Relaxed point defects in Ni3Pt2 (P-1)

Each is one defect in a periodic cell, named by the atoms that it adds and removes. Nearby atoms may have rearranged, and its site needn't be the most stable one. Unless it was free, the lattice is the bulk crystal's, which may come from another functional.

One interstitial H atom (HNi24Pt16, net moment 25.1 μB), relaxed in r2SCAN with the lattice free:
41
Lattice="-5.241 -1.6079 5.5546 -6.1117 5.0715 0.0158 -7.6796 3.2258 -11.0774" pbc="T T T"
Pt -13.407 7.703 -9.826
Ni -9.573 3.384 -8.835
Ni -10.373 5.841 -8.844
Ni -12.593 6.498 -7.759
Ni -11.825 4.085 -7.75
Pt -8.741 2.185 -6.763
Ni -14.092 4.726 -6.696
Ni -9.562 4.724 -6.677
Pt -10.991 2.913 -5.498
Pt -6.451 2.918 -5.504
Pt -16.404 5.38 -5.534
Pt -11.865 5.384 -5.54
Ni -13.293 3.574 -4.361
Ni -8.763 3.572 -4.342
Pt -14.114 6.113 -4.275
Pt -9.57 6.098 -4.277
Ni -10.262 1.8 -3.279
Ni -5.725 1.793 -3.29
Ni -11.031 4.212 -3.288
Ni -6.497 4.208 -3.293
H -14.048 3.345 -2.742
Ni -12.482 2.456 -2.194
Ni -7.977 2.474 -2.213
Ni -13.282 4.914 -2.203
Ni -8.75 4.886 -2.216
Pt -9.448 0.595 -1.212
Pt -4.904 0.586 -1.226
Ni -10.254 3.121 -1.157
Ni -5.713 3.116 -1.169
Pt -7.148 1.306 0.042
Pt -2.612 1.3 0.02
Pt -12.564 3.771 0.019
Pt -8.028 3.766 -0.003
Ni -9.462 1.956 1.208
Ni -4.922 1.95 1.197
Pt -10.272 4.485 1.265
Ni -6.426 0.185 2.255
Ni -7.199 2.598 2.253
Ni -8.679 0.864 3.332
Ni -9.451 3.278 3.33
Pt -5.606 -1.027 4.316
